Relaxed structures from a DFT study of an adlayer of NH2 on Si-terminated hexagonal MoSi2(10-11)

They can include metastable forms and reference structures, such as a clean host or a free molecule. Learned potentials proposed many of the starting structures, and made any amorphous part.

A slab (H36Mo18N18Si42), relaxed in rev-vdW-DF2 with the first 27 atoms held:
114
Lattice="10.3614 0 0 -1.1248 10.3002 0 0 0 22.5" pbc="T T F"
Si 4.466 0.665 6
Si 9.451 2.389 6.018
Si 7.545 4.098 6
Si 2.169 5.822 6.018
Si 0.262 7.532 6
Si 5.248 9.255 6.018
Si 1.502 1.751 6.596
Si 4.58 5.184 6.596
Si 7.659 8.617 6.596
Si 7.383 1.099 7.139
Mo 5.476 2.832 7.148
Si 0.1 4.532 7.139
Mo 8.555 6.265 7.148
Si 3.179 7.965 7.139
Mo 1.273 9.699 7.148
Mo 9.818 0.487 7.717
Mo 2.536 3.92 7.717
Mo 5.614 7.354 7.717
Si 3.408 1.566 8.296
Mo 8.417 3.292 8.287
Si 6.487 4.999 8.296
Mo 1.134 6.726 8.287
Si -0.796 8.433 8.296
Mo 4.213 10.159 8.287
Si 0.491 2.657 8.839
Si 3.57 6.09 8.839
Si 6.649 9.524 8.839
Si 1.402 0.384 9.264
Si 4.48 3.8 9.296
Si 7.557 7.238 9.326
Si 6.381 2.074 9.415
Si 9.441 5.523 9.425
Si 2.182 8.942 9.396
Si 8.734 1.486 10.128
Si 1.427 4.951 10.133
Si 4.532 8.373 10.156
Mo 8.574 9.416 10.441
Si 4.261 0.769 10.541
Mo 2.346 2.544 10.494
Mo 5.419 5.983 10.48
Si 7.31 4.232 10.553
Si 0.025 7.658 10.608
Mo 9.855 3.644 11.22
Mo 2.538 7.114 11.245
Mo 6.804 0.21 11.272
Mo 5.211 3.058 11.545
Mo 1.032 9.953 11.458
Mo 8.268 6.48 11.623
Si 0.232 1.182 11.703
Si 3.303 4.684 11.671
Si 6.43 8.122 11.744
H 8.263 4.101 12.774
Si 7.107 2.167 12.867
Si -0.174 5.713 12.882
Si 2.868 9.106 12.857
H 5.052 0.778 12.974
N 8.585 3.148 12.963
N 1.25 6.781 13.019
N 4.337 10.134 12.994
Si 1.111 3.316 13.106
Si 4.216 6.749 13.092
H 0.785 7.695 13.098
Si 2.568 1.306 13.215
Si 5.674 4.817 13.163
H 4.152 3.172 13.348
Si 7.317 10.123 13.27
N 4.148 2.141 13.448
N 9.902 0.912 13.455
N 2.482 4.414 13.521
N 7.294 5.516 13.455
N 5.579 7.859 13.519
Si 8.576 8.132 13.543
H 9.061 3.156 13.882
H 1.81 6.709 13.886
H 0.4 9.208 13.852
H 4.766 10.081 13.926
H 0.172 0.276 13.983
H 7.793 4.82 14.019
H 9.723 1.695 14.097
H 2.367 5.28 14.067
H 6.224 7.354 14.14
H 5.347 8.661 14.111
H 3.066 3.861 14.158
H 7.287 6.267 14.2
H 4.724 1.946 14.274
N -0.39 8.867 14.426
N 6.839 2.107 14.637
N -0.378 5.674 14.698
N 2.768 8.973 14.661
N 0.425 3.05 14.803
N 3.497 6.504 14.775
N 2.44 1 15.021
H 6.503 3.018 14.998
N 5.514 4.471 15
H 2.029 8.375 15.032
H 2.527 9.913 15.017
N 6.828 10.103 15.032
H 6.304 1.363 15.085
H 9.431 4.928 15.125
N 7.84 7.457 15.132
H 0.858 2.218 15.211
H 0.509 5.711 15.208
H -0.042 8.245 15.162
H 4.008 5.772 15.266
H 3.581 7.391 15.285
H 1.739 0.371 15.418
H 7.885 0.762 15.386
H 0.61 3.816 15.446
H 4.749 3.965 15.451
H 7.612 9.68 15.535
H 5.822 5.223 15.622
H 8.545 6.914 15.638
H 2.669 1.752 15.673
H 7.319 8.067 15.758

A slab (H36Mo18N18Si42), relaxed in rev-vdW-DF2 with the first 27 atoms held:
114
Lattice="10.3614 0 0 -1.1248 10.3002 0 0 0 22.5" pbc="T T F"
Si 4.466 0.665 6
Si 9.451 2.389 6.018
Si 7.545 4.098 6
Si 2.169 5.822 6.018
Si 0.262 7.532 6
Si 5.248 9.255 6.018
Si 1.502 1.751 6.596
Si 4.58 5.184 6.596
Si 7.659 8.617 6.596
Si 7.383 1.099 7.139
Mo 5.476 2.832 7.148
Si 0.1 4.532 7.139
Mo 8.555 6.265 7.148
Si 3.179 7.965 7.139
Mo 1.273 9.699 7.148
Mo 9.818 0.487 7.717
Mo 2.536 3.92 7.717
Mo 5.614 7.354 7.717
Si 3.408 1.566 8.296
Mo 8.417 3.292 8.287
Si 6.487 4.999 8.296
Mo 1.134 6.726 8.287
Si -0.796 8.433 8.296
Mo 4.213 10.159 8.287
Si 0.491 2.657 8.839
Si 3.57 6.09 8.839
Si 6.649 9.524 8.839
Si 1.402 0.385 9.275
Si 4.479 3.82 9.267
Si 7.558 7.235 9.323
Si 6.385 2.063 9.398
Si 9.446 5.527 9.429
Si 2.164 8.953 9.407
Si 8.731 1.488 10.137
Si 1.438 4.938 10.125
Si 4.513 8.385 10.154
Mo 2.397 2.542 10.447
Mo 8.565 9.425 10.447
Si 7.321 4.22 10.537
Mo 5.38 5.97 10.543
Si 4.26 0.761 10.582
Si 0.023 7.674 10.633
Mo 9.885 3.633 11.234
Mo 2.51 7.126 11.216
Mo 6.768 0.229 11.273
Mo 5.212 3.052 11.442
Mo 1.014 9.983 11.498
Mo 8.267 6.479 11.603
Si 0.245 1.221 11.716
Si 3.263 4.611 11.707
Si 6.43 8.137 11.707
H 8.294 4.086 12.745
Si 7.066 2.19 12.853
N 8.578 3.124 12.949
Si -0.159 5.671 12.863
Si 2.833 9.12 12.891
N 1.279 6.718 12.993
Si 4.2 6.787 12.998
N 4.297 10.169 13.04
H 4.969 0.786 13.114
Si 5.686 4.722 13.118
Si 1.103 3.256 13.236
H 0.82 7.612 13.207
Si 7.276 10.124 13.257
N 7.284 5.491 13.403
N 5.579 7.863 13.446
N 9.857 0.899 13.462
Si 2.4 1.257 13.518
N 2.556 4.336 13.465
Si 8.535 8.109 13.52
H 4.605 2.416 13.665
H 1.851 6.55 13.839
H 0.147 0.219 13.883
H 9.037 3.122 13.878
H 3.196 3.677 13.966
H 7.82 4.814 13.958
H 6.183 7.275 14.025
H 0.369 9.202 13.967
H 4.749 10.065 13.96
H 2.469 5.138 14.112
H 5.403 8.647 14.087
H 9.758 1.659 14.158
H 7.263 6.224 14.163
N 3.849 2.041 14.265
N -0.375 8.642 14.4
N 6.875 2.131 14.64
N -0.303 5.654 14.681
N 3.552 6.491 14.668
N 2.675 8.935 14.685
N 0.356 3.151 14.878
N 5.486 4.483 14.922
H 4.257 1.525 15.048
H 6.147 1.509 14.99
H 6.593 3.069 14.972
H -0.177 6.624 14.988
H 1.988 8.233 14.971
N 6.711 10.066 14.992
H 9.226 5.274 15.132
N 7.769 7.452 15.135
H 2.278 9.795 15.1
H 4.079 5.771 15.156
H 3.584 7.377 15.19
H 7.708 0.73 15.331
N 2.011 0.767 15.283
H 4.745 3.917 15.34
H 0.326 4.064 15.343
H -0.452 8.824 15.401
H 0.814 2.45 15.458
H 1.107 0.409 15.582
H 5.828 5.198 15.568
H 7.085 8.03 15.622
H 7.454 9.653 15.558
H 8.397 7.038 15.823
H 2.319 1.47 15.958
